Relaxed point defects in YIn3 (Pm-3m)

Each is one defect in a periodic cell, named by the atoms that it adds and removes. Nearby atoms may have rearranged, and its site needn't be the most stable one. Unless it was free, the lattice is the bulk crystal's, which may come from another functional.

One Y vacancy (In36Y11), relaxed in r2SCAN:
47
Lattice="-4.6137 -4.6137 9.2275 9.2275 0 9.2275 -9.2275 4.6137 4.6137" pbc="T T T"
In -2.229 0 2.229
In -4.614 2.307 2.307
In -2.307 -2.307 4.614
Y -4.613 0 4.613
Y -0.003 -0.006 4.627
Y 4.614 0 4.614
In -2.302 2.291 4.611
In -7.003 4.606 6.838
In -6.921 0 6.921
In -2.319 -0.005 6.928
In 2.31 0 6.917
In -4.615 2.311 6.911
In 0 2.307 6.921
In -4.612 -2.378 6.998
In -6.843 -2.378 9.229
In -2.389 -2.389 9.228
In 2.307 -2.307 9.227
Y -9.228 0 9.228
Y -4.61 0.024 9.231
Y 0.007 0 9.221
Y 4.601 0.006 9.23
In -6.93 2.311 9.226
In -2.295 2.319 9.232
In -4.614 -2.389 11.452
In -0.004 -2.319 11.522
In 4.617 -2.291 11.529
In -6.913 -0.005 11.523
In -2.307 0 11.534
In 2.299 0.005 11.546
In -9.231 2.291 11.54
In -4.61 2.319 11.547
In -11.613 0 11.613
In 0 2.389 11.617
In -2.319 -2.319 13.837
In 2.317 -2.311 13.843
Y -9.214 -0.006 13.839
Y -4.621 0 13.848
Y -0.004 -0.024 13.838
In -2.224 2.389 13.841
In 2.229 2.378 13.839
In -2.295 0.005 16.141
In -0.002 2.378 16.071
In 2.389 -4.606 16.23
In 0.001 -2.311 16.158
In -6.924 0 16.151
Y -4.611 0.006 18.442
In -2.312 -2.291 18.458

One In vacancy (In35Y12), relaxed in r2SCAN:
47
Lattice="-4.6137 -4.6137 9.2275 9.2275 0 9.2275 -9.2275 4.6137 4.6137" pbc="T T T"
In -2.24 0.079 2.309
Y -4.61 0.009 4.629
Y 0.003 -0.031 4.648
In -6.923 2.311 4.615
In -4.629 -2.309 6.945
In -2.307 0 6.921
In 2.317 0.008 6.918
In -9.243 2.332 6.922
In -4.609 2.338 6.89
Y -9.224 0.008 9.227
Y -4.617 0.031 9.194
Y -0.004 -0.009 9.212
Y 4.619 -0.004 9.229
In -6.921 2.307 9.227
In -2.305 2.302 9.237
In 2.308 2.308 9.234
Y -4.617 4.606 9.228
In -6.867 -2.306 9.298
In -2.374 -2.309 9.301
In -2.372 -4.548 11.53
In 0.029 -2.307 11.536
In 4.646 -2.273 11.548
In -6.856 -0.066 11.539
In -2.374 -0.079 11.532
In 2.307 0 11.534
In -4.599 2.281 11.533
In -0.033 2.273 11.52
In 4.585 2.307 11.532
In -9.232 2.276 11.565
In -6.853 -2.305 13.768
In -2.361 -2.307 13.771
In 2.306 -2.308 13.835
In 6.918 -2.302 13.831
Y -9.227 0 13.841
Y -0.005 0.004 13.84
In -6.919 2.303 13.84
In -2.307 2.307 13.841
Y -0.005 4.58 13.809
Y -4.609 0.034 13.874
In -4.598 -2.305 16.124
In 0 -2.307 16.148
In -6.916 0 16.147
In -2.299 -0.015 16.143
In 2.299 -4.599 16.153
In 2.297 -0.008 16.151
Y -4.614 0 18.455
In -2.311 0 20.763
